Relaxed point defects in Al5PSi18C20N4 (P1)

Each is one defect in a periodic cell, named by the atoms that it adds and removes. Nearby atoms may have rearranged, and its site needn't be the most stable one. Unless it was free, the lattice is the bulk crystal's, which may come from another functional.

One interstitial C atom (Al20C81N16P4Si72, charge +4), loosely relaxed in r2SCAN:
193
Lattice="0.0003 -12.3267 0.0004 10.6796 6.1631 -0.0032 -0.0042 -0.0006 15.1366" pbc="T T T"
C 2.668 -4.62 1.816
C 8.006 -4.623 1.818
C 2.668 1.536 1.815
C 8.006 1.538 1.818
C 2.669 -7.704 1.884
C 5.336 -3.08 1.894
C 10.671 -3.084 1.887
C 2.669 -1.541 1.886
C 8.005 -1.541 1.887
C 5.338 3.077 1.889
C 10.675 3.081 1.891
C 8.008 4.623 1.885
C 5.336 -6.162 1.969
C 5.334 -0.005 1.976
C 10.669 -0.002 1.968
C 10.672 6.16 1.971
Si 1.768 -9.243 2.448
Si 4.461 -7.696 2.472
Si 1.755 -6.165 2.458
Si 7.104 -6.174 2.482
Si 4.466 -4.629 2.475
Si 9.801 -4.636 2.484
Si 1.77 -3.067 2.474
Si 7.113 -3.073 2.474
Si 4.448 -1.533 2.5
Si 9.787 -1.532 2.484
Si 1.756 -0.014 2.483
Si 7.1 -0.009 2.484
Si 4.465 1.528 2.475
Si 9.801 1.535 2.484
Si 7.117 3.092 2.472
Si 9.79 4.631 2.5
N 1.776 -9.261 4.245
N 4.457 -7.714 4.278
N 7.137 -6.154 4.272
N 1.793 -6.144 4.26
N 4.432 -4.611 4.281
N 9.77 -4.611 4.274
N 1.781 -3.088 4.258
N 7.122 -3.089 4.259
N 4.442 -1.55 4.292
N 9.785 -1.55 4.294
N 1.797 0.009 4.272
N 7.136 0.009 4.274
N 4.431 1.551 4.281
N 9.77 1.552 4.273
N 7.122 3.073 4.256
N 9.783 4.613 4.289
Al 3.554 -9.244 4.888
Al 0.891 -7.7 4.868
Al 3.569 -6.161 4.882
Al 0.873 -10.802 4.961
Al 6.251 -7.703 4.959
Al 8.906 -6.166 4.985
Al 0.873 -4.606 4.961
Al 6.231 -4.623 4.962
Al 3.549 -3.074 4.977
Al 8.892 -3.085 4.976
Al 0.887 -1.537 4.975
Al 6.23 -1.539 4.968
Al 3.56 -0.006 4.974
Al 8.902 0.007 4.971
Al 6.231 1.541 4.961
Al 8.896 3.087 4.988
C 2.678 -7.693 6.785
C 0.863 -10.825 6.944
C 3.414 -8.994 6.92
C 1.182 -7.703 6.901
C 6.282 -7.704 6.941
C 3.423 -6.4 6.92
C 0.861 -4.576 6.943
C 6.221 -4.641 6.943
C 0.89 -1.537 6.948
C 6.229 -1.54 6.944
C 8.916 0.009 6.949
C 6.225 1.562 6.942
C 8.899 -6.162 6.956
C 3.542 -3.096 6.953
C 8.915 -3.083 6.953
C 3.546 0.017 6.952
C 8.898 3.085 6.958
Si 7.15 -6.159 7.579
Si 9.77 -4.647 7.579
Si 4.518 -4.503 7.621
Si 7.108 -3.071 7.57
Si 1.764 -3.05 7.58
Si 4.46 -1.542 7.573
Si 9.63 -1.536 7.63
Si 1.765 -0.027 7.58
Si 7.109 -0.013 7.572
Si 4.528 1.411 7.625
Si 9.768 1.567 7.58
Si 7.15 3.079 7.579
Si 9.789 4.625 7.569
Si 1.681 -9.404 7.673
Si 4.645 -7.703 7.685
Si 1.676 -5.997 7.68
C 1.769 -9.253 9.497
C 4.465 -7.704 9.508
C 1.767 -6.153 9.505
C 7.119 -6.165 9.474
C 4.437 -4.646 9.465
C 9.789 -4.626 9.468
C 1.774 -3.077 9.469
C 7.116 -3.083 9.461
C 4.446 -1.541 9.467
C 9.811 -1.539 9.472
C 1.775 -0.003 9.474
C 7.116 0.001 9.466
C 9.788 1.542 9.468
C 4.439 1.559 9.465
C 7.119 3.083 9.469
C 9.791 4.625 9.469
Si 2.669 -7.706 10.107
Si 5.362 -6.156 10.132
Si 2.661 -4.597 10.107
Si 8.01 -4.624 10.087
Si 5.343 -3.073 10.096
Si 10.659 -3.102 10.117
Si 2.666 -1.542 10.101
Si 7.991 -1.543 10.1
Si 5.344 -0.014 10.111
Si 10.658 0.019 10.13
Si 2.661 1.519 10.105
Si 8.009 1.544 10.087
Si 5.361 3.072 10.119
Si 10.672 3.087 10.096
Si 8.019 4.621 10.098
Si 10.673 6.157 10.108
C -0.003 -12.325 12.012
C 2.672 -7.707 11.986
C 5.339 -6.16 12.017
C 2.669 -4.617 11.971
C 8.009 -4.62 11.964
C 5.333 -3.093 11.979
C 10.673 -3.088 11.988
C 2.672 -1.544 11.991
C 8.016 -1.544 11.986
C 5.334 0.005 12.006
C 10.674 0.002 12.015
C 2.67 1.543 11.97
C 8.008 1.544 11.964
C 5.337 3.073 11.99
C 10.675 3.077 11.982
C 8.012 4.619 11.99
Si 0.902 -10.785 12.617
Si 3.561 -9.258 12.598
Si 0.885 -7.718 12.626
Si 6.235 -7.719 12.628
Si 3.542 -6.15 12.607
Si 8.881 -6.154 12.606
Si 0.901 -4.61 12.617
Si 6.249 -4.615 12.616
Si 3.557 -3.089 12.6
Si 8.896 -3.097 12.599
Si 0.886 -1.554 12.626
Si 6.227 -1.556 12.618
Si 3.538 0.007 12.609
Si 8.877 0.014 12.608
Si 6.249 1.546 12.616
Si 8.9 3.072 12.595
C 0.983 -10.728 14.509
C 3.561 -9.301 14.526
C 0.897 -7.775 14.483
C 6.237 -7.775 14.485
C 3.445 -6.11 14.499
C 8.784 -6.11 14.5
C 0.982 -4.563 14.51
C 6.323 -4.563 14.509
C 3.561 -3.137 14.529
C 8.899 -3.137 14.528
C 0.897 -1.612 14.486
C 6.235 -1.612 14.479
C 3.446 0.052 14.502
C 8.783 0.052 14.5
C 6.323 1.597 14.508
C 8.9 3.025 14.528
P 2.651 -10.789 15.096
Si 0.026 -9.252 15.121
Si 2.626 -7.704 15.11
Si 7.967 -7.704 15.117
Al -0.002 -6.165 15.119
Al 5.341 -6.165 15.118
P 2.651 -4.623 15.096
P 7.992 -4.626 15.1
Si 0.026 -3.086 15.127
Si 5.366 -3.088 15.124
Si 2.624 -1.541 15.118
Si 7.965 -1.541 15.114
Al -0.002 -0.004 15.125
Al 5.339 -0.003 15.123
P 7.992 1.539 15.099
Si 5.369 3.074 15.12

One interstitial C atom (Al20C81N16P4Si72, charge -2), loosely relaxed in r2SCAN:
193
Lattice="0.0003 -12.3267 0.0004 10.6796 6.1631 -0.0032 -0.0042 -0.0006 15.1366" pbc="T T T"
Si 2.61 -7.56 0.014
Si 0.034 -3.107 0.007
Si 2.603 -1.653 0.012
Al 0.006 -0.021 0.007
P 2.641 1.291 0.01
C 2.662 -4.629 1.841
C 8.008 -4.633 1.828
C 8.02 1.532 1.828
C 5.332 -9.247 1.89
C 2.643 -7.698 1.919
C 5.335 -3.089 1.901
C 10.671 -3.096 1.899
C 2.65 -1.577 1.923
C 8.007 -1.547 1.892
C 2.632 1.479 1.867
C 10.677 3.064 1.915
C 8.023 4.612 1.9
C 5.332 -6.177 1.971
C 5.326 -0.006 1.963
C 10.67 -0.009 1.985
C 10.668 6.137 1.993
Si 1.768 -9.257 2.477
Si 4.444 -7.708 2.491
Si 1.751 -6.18 2.521
Si 7.097 -6.188 2.49
Si 4.465 -4.644 2.496
Si 9.805 -4.647 2.501
Si 1.767 -3.093 2.519
Si 7.111 -3.078 2.486
Si 4.446 -1.535 2.503
Si 9.789 -1.543 2.509
Si 1.745 -0.043 2.537
Si 7.09 -0.013 2.484
Si 4.452 1.527 2.467
Si 9.8 1.52 2.512
Si 7.103 3.084 2.476
Si 9.79 4.614 2.527
N 1.778 -9.266 4.263
N 4.439 -7.719 4.29
N 1.788 -6.155 4.299
N 7.136 -6.163 4.275
N 4.431 -4.619 4.282
N 9.769 -4.622 4.285
N 1.775 -3.106 4.292
N 7.121 -3.097 4.265
N 4.442 -1.556 4.294
N 9.78 -1.561 4.295
N 1.786 -0.02 4.312
N 7.131 0.002 4.272
N 4.425 1.544 4.272
N 9.767 1.541 4.292
N 7.119 3.066 4.26
N 9.783 4.598 4.31
Al 0.885 -10.798 5.001
Al 3.553 -9.252 5.003
Al 0.891 -7.715 4.994
Al 6.224 -7.711 4.987
Al 3.564 -6.172 5.007
Al 8.901 -6.174 5.011
Al 0.876 -4.632 5.014
Al 6.222 -4.632 4.995
Al 3.556 -3.087 5.017
Al 8.894 -3.09 5.014
Al 0.886 -1.556 5.021
Al 6.227 -1.544 4.992
Al 3.564 -0.003 5.01
Al 8.897 -0.01 5.008
Al 6.213 1.535 4.986
Al 8.886 3.072 5.015
C 0.887 -10.79 6.965
C 3.558 -9.248 6.968
C 0.888 -7.708 6.959
C 6.231 -7.707 6.956
C 3.56 -6.166 6.969
C 8.9 -6.168 6.974
C 0.885 -4.625 6.968
C 6.229 -4.626 6.963
C 3.56 -3.086 6.979
C 8.898 -3.087 6.976
C 0.89 -1.547 6.975
C 6.231 -1.545 6.962
C 3.562 -0.003 6.974
C 8.898 -0.005 6.972
C 6.227 1.538 6.958
C 8.898 3.077 6.972
Si 1.778 -9.249 7.573
Si 4.45 -7.708 7.576
Si 1.777 -6.166 7.57
Si 7.117 -6.171 7.576
Si 4.451 -4.63 7.58
Si 9.791 -4.63 7.578
Si 1.778 -3.087 7.579
Si 7.118 -3.086 7.575
Si 4.451 -1.543 7.582
Si 9.791 -1.545 7.577
Si 1.78 -0.005 7.578
Si 7.115 -0.004 7.576
Si 4.449 1.538 7.58
Si 9.789 1.535 7.576
Si 7.118 3.078 7.571
Si 9.791 4.616 7.579
C 1.775 -9.247 9.467
C 4.452 -7.707 9.477
C 1.776 -6.164 9.464
C 7.117 -6.17 9.485
C 4.455 -4.628 9.483
C 9.793 -4.63 9.481
C 1.781 -3.086 9.475
C 7.118 -3.085 9.48
C 4.454 -1.542 9.489
C 9.791 -1.546 9.485
C 1.782 -0.005 9.478
C 7.114 -0.004 9.486
C 4.452 1.538 9.48
C 9.793 1.533 9.474
C 7.122 3.08 9.468
C 9.796 4.618 9.48
Si 2.667 -10.782 10.097
Si 0.004 -9.253 10.102
Si 2.664 -7.706 10.088
Si 0.004 -6.167 10.105
Si 5.337 -6.174 10.116
Si 2.669 -4.629 10.082
Si 8.011 -4.628 10.087
Si 0.003 -3.091 10.093
Si 5.339 -3.087 10.102
Si 2.67 -1.546 10.099
Si 8.01 -1.545 10.1
Si 0.007 -0.006 10.11
Si 5.333 0.004 10.125
Si 8.012 1.54 10.085
Si 5.345 3.078 10.102
Si 8.017 4.614 10.095
C 2.668 -10.766 11.972
C -0.003 -9.259 12.003
C 2.661 -7.705 11.952
C 0.003 -6.168 12.017
C 5.339 -6.171 12.033
C 2.673 -4.623 11.969
C 8.013 -4.625 11.977
C 0.007 -3.095 11.988
C 5.339 -3.09 12.002
C 2.672 -1.549 11.991
C 8.013 -1.548 12.002
C 0.01 -0.004 12.019
C 5.334 0.007 12.041
C 8.021 1.54 11.969
C 5.375 3.078 11.974
C 8.034 4.618 11.992
Si 0.927 -10.785 12.627
Si 0.91 -7.726 12.623
Si 6.253 -7.725 12.649
Si 3.532 -6.174 12.62
Si 8.899 -6.158 12.61
Si 0.913 -4.624 12.615
Si 6.245 -4.624 12.625
Si 3.555 -3.095 12.602
Si 8.905 -3.096 12.604
Si 0.896 -1.563 12.632
Si 6.226 -1.548 12.643
Si 8.89 0.008 12.608
Si 6.25 1.56 12.637
Si 8.913 3.065 12.598
Si 3.624 -9.231 12.667
Si 3.529 0.02 12.651
C 3.783 -8.615 14.408
C 0.981 -10.769 14.531
C 0.89 -7.771 14.494
C 6.371 -7.757 14.497
C 8.821 -6.099 14.511
C 3.438 -6.018 14.52
C 0.986 -4.569 14.524
C 6.326 -4.568 14.524
C 3.556 -3.158 14.547
C 8.912 -3.139 14.542
C 0.878 -1.641 14.503
C 6.232 -1.589 14.505
C 3.399 -0.183 14.533
C 8.813 0.039 14.51
C 6.43 1.62 14.513
C 3.839 2.218 14.473
C 8.946 3.016 14.541
Si 0.059 -9.268 15.133
Al 0.004 -6.175 15.134
Al 5.339 -6.217 15.11
P 2.657 -4.599 15.111
P 8.001 -4.629 15.104
Si 5.37 -3.08 15.131
Si 7.966 -1.538 15.119
Al 5.296 0.087 15.093
P 8.042 1.535 15.1
Si 5.404 3.097 15.104
Si 8.037 4.627 15.127

One interstitial C atom (Al20C81N16P4Si72, charge -4), loosely relaxed in r2SCAN:
193
Lattice="0.0003 -12.3267 0.0004 10.6796 6.1631 -0.0032 -0.0042 -0.0006 15.1366" pbc="T T T"
Al 0.011 -12.316 0.011
Si 0.042 -9.256 0.012
Si 7.954 -7.708 0.005
Al 0.016 -6.181 0.016
Al 5.332 -6.186 0.026
Si 0.029 -3.088 0.009
Si 5.372 -3.088 0
Al 5.329 0.01 0.017
C 2.557 1.36 1.674
C 2.566 -7.528 1.767
C 2.668 -4.592 1.829
C 8.006 -4.625 1.819
C 8.029 1.52 1.83
C 5.537 3.081 1.767
C 0.002 -9.248 1.903
C 8.036 -7.682 1.9
C 5.335 -3.084 1.892
C 2.669 -1.568 1.893
C 8.005 -1.544 1.884
C 10.672 3.081 1.905
C 5.329 -6.174 1.996
C 10.648 -6.179 1.983
C 5.329 -0.003 1.99
C 10.641 0.01 1.988
Si 1.885 -9.226 2.541
Si 7.089 -6.174 2.502
Si 1.737 -6.136 2.468
Si 4.47 -4.641 2.502
Si 9.811 -4.626 2.496
Si 1.78 -3.069 2.488
Si 7.111 -3.073 2.477
Si 4.452 -1.529 2.511
Si 9.797 -1.54 2.51
Si 1.746 -0.031 2.456
Si 7.092 -0.01 2.5
Si 9.794 1.523 2.505
Si 7.152 3.093 2.455
Si 9.787 4.644 2.517
Si 4.397 -7.786 2.571
Si 4.44 1.598 2.573
C 3.571 -9.282 3.001
N 1.787 -6.131 4.277
N 7.17 -6.138 4.28
N 4.424 -4.575 4.282
N 9.741 -4.629 4.278
N 1.775 -3.084 4.268
N 7.119 -3.088 4.258
N 4.438 -1.59 4.294
N 9.751 -1.528 4.293
N 1.797 0.005 4.269
N 7.178 -0.006 4.278
N 9.774 1.564 4.29
N 7.147 3.079 4.265
N 9.791 4.611 4.303
N 1.553 -9.233 4.392
N 4.555 -7.518 4.428
N 4.58 1.34 4.436
Al 3.568 -9.251 4.868
Al 0.854 -10.787 5.005
Al 0.855 -7.682 5.01
Al 6.261 -7.677 5.01
Al 8.908 -6.161 4.995
Al 3.568 -6.125 5.024
Al 0.885 -4.619 4.989
Al 6.215 -4.633 4.975
Al 3.55 -3.08 5.002
Al 8.904 -3.078 4.99
Al 0.898 -1.525 4.983
Al 6.225 -1.524 4.974
Al 3.577 -0.038 5.027
Al 8.911 0.004 4.995
Al 6.275 1.517 5.022
Al 8.894 3.089 5.008
C 3.56 -9.243 6.93
C 0.882 -10.8 6.981
C 0.883 -7.68 6.984
C 6.253 -7.704 6.986
C 8.903 -6.162 6.968
C 3.547 -6.144 6.995
C 0.887 -4.614 6.964
C 6.227 -4.621 6.956
C 3.555 -3.079 6.973
C 8.901 -3.078 6.965
C 0.891 -1.539 6.959
C 6.231 -1.535 6.955
C 3.548 -0.014 6.996
C 8.904 0.006 6.968
C 6.257 1.548 6.994
C 8.904 3.086 6.977
Si 1.788 -9.241 7.534
Si 4.447 -7.71 7.538
Si 4.449 1.549 7.537
Si 1.775 -6.156 7.579
Si 7.122 -6.165 7.568
Si 4.445 -4.621 7.57
Si 9.792 -4.626 7.567
Si 1.775 -3.078 7.564
Si 7.118 -3.079 7.556
Si 4.447 -1.539 7.572
Si 9.792 -1.533 7.569
Si 1.776 -0.002 7.577
Si 7.124 0.004 7.571
Si 9.792 1.544 7.566
Si 7.126 3.086 7.583
Si 9.793 4.624 7.564
C 1.777 -9.242 9.459
C 4.451 -7.704 9.466
C 1.775 -6.16 9.488
C 7.12 -6.16 9.479
C 4.452 -4.618 9.475
C 9.786 -4.626 9.471
C 1.776 -3.079 9.471
C 7.117 -3.08 9.47
C 4.453 -1.545 9.48
C 9.786 -1.537 9.477
C 1.774 -0.004 9.486
C 7.122 -0.004 9.48
C 4.452 1.54 9.46
C 9.792 1.54 9.472
C 7.122 3.085 9.486
C 9.792 4.624 9.475
Si 2.671 -10.781 10.07
Si -0.002 -9.247 10.075
Si 2.672 -7.709 10.084
Si -0.002 -6.162 10.103
Si 5.336 -6.164 10.088
Si 2.668 -4.62 10.078
Si 8.009 -4.621 10.079
Si -0.003 -3.083 10.09
Si 5.339 -3.084 10.091
Si 2.669 -1.544 10.089
Si 8.01 -1.544 10.092
Si -0.003 0 10.101
Si 5.338 0.002 10.088
Si 8.011 1.542 10.079
Si 5.334 3.079 10.084
Si 8.013 4.622 10.091
C 2.668 -10.783 11.956
C 2.672 -7.708 11.985
C 5.337 -6.16 11.991
C 2.666 -4.614 11.964
C 8.008 -4.62 11.968
C 5.337 -3.088 11.989
C 10.67 -3.087 11.957
C 2.67 -1.551 11.985
C 8.012 -1.545 11.993
C 5.339 -0.002 11.99
C 10.674 0.003 12.006
C 8.015 1.541 11.964
C 5.336 3.074 11.979
C 10.675 3.076 11.987
C 8.016 4.621 11.988
C 10.673 6.161 12.004
Si 0.897 -10.774 12.599
Si 3.558 -9.259 12.618
Si 0.882 -7.724 12.615
Si 6.227 -7.712 12.615
Si 8.881 -6.154 12.614
Si 3.544 -6.149 12.599
Si 0.904 -4.619 12.62
Si 6.242 -4.622 12.617
Si 3.558 -3.093 12.601
Si 8.902 -3.094 12.598
Si 0.888 -1.552 12.63
Si 6.226 -1.551 12.627
Si 3.546 0.005 12.592
Si 8.882 0.008 12.614
Si 6.246 1.539 12.606
Si 8.896 3.07 12.602
C 0.957 -10.73 14.464
C 3.554 -9.311 14.53
C 0.877 -7.78 14.455
C 6.241 -7.761 14.453
C 3.454 -6.097 14.474
C 8.785 -6.113 14.505
C 0.981 -4.567 14.517
C 6.317 -4.572 14.511
C 3.559 -3.138 14.529
C 8.899 -3.139 14.526
C 0.895 -1.612 14.493
C 6.233 -1.608 14.486
C 3.453 0.027 14.458
C 8.792 0.047 14.504
C 6.329 1.579 14.479
C 8.897 3.024 14.537
Si 2.607 -7.678 15.121
P 2.658 -4.631 15.115
P 7.99 -4.627 15.112
Si 2.632 -1.534 15.132
Si 7.965 -1.544 15.128
P 2.619 1.484 15.105
P 7.983 1.534 15.116
Si 5.394 3.073 15.126

One interstitial C atom (Al20C81N16P4Si72, charge +1, atomic moments summing to 0.5 μB), loosely relaxed in r2SCAN:
193
Lattice="0.0003 -12.3267 0.0004 10.6796 6.1631 -0.0032 -0.0042 -0.0006 15.1366" pbc="T T T"
Si 0.03 -3.088 0.001
Si 5.374 3.076 -0.001
C 2.659 -4.624 1.836
C 7.974 -4.624 1.776
C 2.668 1.539 1.811
C 8.005 1.539 1.826
C 5.334 -9.245 1.902
C 2.668 -7.694 1.877
C 8.006 -7.701 1.892
C 5.326 -3.084 1.895
C 10.671 -3.084 1.873
C 2.668 -1.551 1.88
C 8.006 -1.545 1.891
C 10.672 3.081 1.901
C 5.323 -6.164 1.972
C 10.669 -6.165 1.952
C 5.332 -0.005 1.98
C 10.669 -0.005 1.978
Si 1.78 -9.22 2.442
Si 9.749 -4.635 2.407
Si 4.447 -7.692 2.51
Si 1.753 -6.174 2.505
Si 7.085 -6.173 2.489
Si 4.456 -4.632 2.505
Si 1.766 -3.071 2.497
Si 7.099 -3.072 2.479
Si 4.447 -1.534 2.511
Si 9.789 -1.536 2.509
Si 1.763 -0.024 2.455
Si 7.098 -0.012 2.499
Si 4.465 1.53 2.5
Si 9.801 1.53 2.503
Si 7.112 3.093 2.49
Si 9.789 4.634 2.51
N 9.652 -4.612 4.147
N 1.791 -9.248 4.216
N 1.798 0.01 4.238
N 4.433 -7.714 4.291
N 1.789 -6.163 4.286
N 7.114 -6.155 4.268
N 4.418 -4.611 4.284
N 1.773 -3.079 4.274
N 7.098 -3.088 4.253
N 9.788 -1.563 4.297
N 4.432 -1.548 4.294
N 7.137 0.006 4.278
N 4.43 1.551 4.284
N 9.768 1.551 4.282
N 7.122 3.076 4.264
N 9.786 4.624 4.298
Al 0.783 -10.777 4.644
Al 3.553 -9.244 4.999
Al 0.892 -7.726 5.005
Al 6.222 -7.701 4.988
Al 3.558 -6.164 5.009
Al 8.883 -6.157 4.983
Al 0.881 -4.623 4.997
Al 6.21 -4.622 4.991
Al 3.548 -3.079 5.013
Al 8.876 -3.087 4.986
Al 0.89 -1.516 5.006
Al 6.222 -1.538 4.986
Al 3.557 0.004 4.998
Al 8.907 -0.005 5.005
Al 6.228 1.54 4.993
Al 8.896 3.087 5.009
C 0.358 -10.737 6.452
C 3.631 -9.221 6.968
C 0.911 -7.722 6.984
C 6.232 -7.707 6.956
C 3.56 -6.163 6.975
C 8.825 -6.202 6.962
C 0.891 -4.621 6.965
C 6.211 -4.622 6.963
C 3.556 -3.078 6.978
C 8.825 -3.048 6.963
C 0.903 -1.52 6.986
C 6.228 -1.532 6.954
C 3.615 -0.011 6.969
C 8.914 -0.006 6.968
C 6.252 1.541 6.959
C 8.91 3.084 6.971
C 1.36 -10.785 7.305
Si 4.484 -7.68 7.579
Si 1.784 -6.152 7.583
Si 7.071 -6.179 7.578
Si 4.439 -4.624 7.579
Si 9.536 -4.633 7.569
Si 1.781 -3.092 7.584
Si 7.067 -3.07 7.578
Si 4.475 -1.561 7.581
Si 9.79 -1.546 7.58
Si 7.131 -0.003 7.569
Si 4.49 1.543 7.581
Si 9.794 1.538 7.573
Si 7.129 3.085 7.568
Si 9.784 4.625 7.581
Si 1.951 -9.089 7.701
Si 1.928 -0.155 7.718
C 9.808 -4.628 9.436
C 4.462 -7.697 9.488
C 1.783 -6.164 9.492
C 7.115 -6.165 9.483
C 4.451 -4.625 9.483
C 1.782 -3.083 9.488
C 7.115 -3.082 9.478
C 4.46 -1.546 9.49
C 9.796 -1.544 9.479
C 7.124 -0.004 9.477
C 4.463 1.538 9.479
C 9.794 1.537 9.474
C 7.123 3.084 9.472
C 9.795 4.624 9.481
C 1.814 -9.216 9.553
C 1.814 -0.036 9.568
Si 0.007 -9.239 10.09
Si 2.697 -7.675 10.141
Si 0.001 -6.161 10.106
Si 5.342 -6.159 10.113
Si 2.673 -4.623 10.09
Si 8.004 -4.623 10.081
Si -0.001 -3.089 10.095
Si 5.34 -3.09 10.101
Si 2.696 -1.577 10.145
Si 8.013 -1.543 10.092
Si 0.006 -0.013 10.108
Si 5.35 -0.004 10.106
Si 2.698 1.539 10.116
Si 8.013 1.541 10.078
Si 5.349 3.082 10.094
Si 8.012 4.619 10.093
C 0.001 -9.255 11.984
C 2.685 -7.698 12.025
C 0 -6.163 12.017
C 5.34 -6.161 12.02
C 2.673 -4.62 11.978
C 8.017 -4.62 11.962
C -0.001 -3.089 11.992
C 5.338 -3.09 11.993
C 2.685 -1.558 12.027
C 8.015 -1.546 11.993
C 0.001 0.002 12.015
C 5.343 -0.001 12.019
C 2.682 1.543 11.99
C 8.012 1.543 11.969
C 5.342 3.076 11.992
C 8.014 4.618 11.994
Si 0.911 -10.781 12.612
Si 3.571 -9.253 12.607
Si 0.892 -7.716 12.624
Si 6.232 -7.717 12.627
Si 8.883 -6.156 12.601
Si 3.548 -6.144 12.621
Si 0.907 -4.617 12.618
Si 6.246 -4.616 12.605
Si 3.566 -3.103 12.613
Si 8.903 -3.092 12.589
Si 0.891 -1.56 12.628
Si 6.232 -1.558 12.626
Si 3.551 0.005 12.618
Si 8.882 0.01 12.604
Si 6.25 1.546 12.613
Si 8.901 3.069 12.595
C 0.987 -10.728 14.508
C 3.565 -9.299 14.537
C 0.897 -7.772 14.485
C 6.236 -7.775 14.492
C 3.445 -6.104 14.513
C 8.78 -6.11 14.497
C 0.983 -4.565 14.519
C 6.313 -4.564 14.496
C 3.561 -3.144 14.541
C 8.898 -3.139 14.522
C 0.896 -1.615 14.489
C 6.235 -1.613 14.491
C 3.449 0.049 14.51
C 8.783 0.052 14.505
C 6.324 1.599 14.515
C 8.901 3.026 14.534
P 2.658 -10.789 15.101
Si 0.028 -9.249 15.115
Si 2.627 -7.697 15.116
Si 7.965 -7.704 15.123
Al -0.002 -6.167 15.132
Al 5.338 -6.164 15.127
P 2.649 -4.625 15.118
P 7.973 -4.625 15.082
Si 5.365 -3.09 15.131
Si 2.627 -1.547 15.118
Si 7.965 -1.542 15.122
Al -0.001 -0.005 15.11
Al 5.343 -0.003 15.132
P 7.992 1.538 15.108
